Relaxed crystal structures

PtS (P42/mmc), relaxed in r2SCAN+rVV10:
{"group": "P4_2/mmc", "cell": {"a": 3.473, "c": 6.117}, "sites": [["Pt", "2c", 0, 0.5, 0], ["S", "2e", 0, 0, 0.25]]}

PtS2 (Fd-3m), relaxed in r2SCAN+rVV10:
{"group": "Fd-3m", "origin": 2, "cell": {"a": 9.928}, "sites": [["Pt", "16d", 0.5, 0.5, 0.5], ["S", "32e", 0.2602, 0.2602, 0.2602]]}

Pt2Au2S3 (I41/amd), relaxed in r2SCAN+rVV10:
{"group": "I4_1/amd", "origin": 2, "cell": {"a": 6.947, "c": 12.083}, "sites": [["Au", "8c", 0, 0, 0], ["Pt", "8d", 0, 0, 0.5], ["S", "8e", 0, 0.25, 0.1233], ["S", "4b", 0, 0.25, 0.375]]}

PtP2H2 (Fd-3m), relaxed in r2SCAN+rVV10:
{"group": "Fd-3m", "origin": 2, "cell": {"a": 10.531}, "sites": [["Pt", "16d", 0.5, 0.5, 0.5], ["P", "32e", 0.2751, 0.2751, 0.2751], ["H", "32e", 0.1973, 0.1973, 0.1973]]}

PtS (P42/m), relaxed in r2SCAN+rVV10:
{"group": "P4_2/m", "cell": {"a": 6.425, "c": 6.597}, "sites": [["Pt", "2e", 0, 0, 0.25], ["Pt", "2c", 0, 0.5, 0], ["Pt", "4j", 0.4715, 0.2559, 0], ["S", "8k", 0.1941, 0.3069, 0.2272]]}

PtS2 (Pbca), relaxed in r2SCAN+rVV10:
{"group": "Pbca", "cell": {"a": 5.435, "b": 5.52, "c": 7.985}, "sites": [["Pt", "4a", 0, 0, 0], ["S", "8c", 0.1072, 0.113, 0.4206]]}
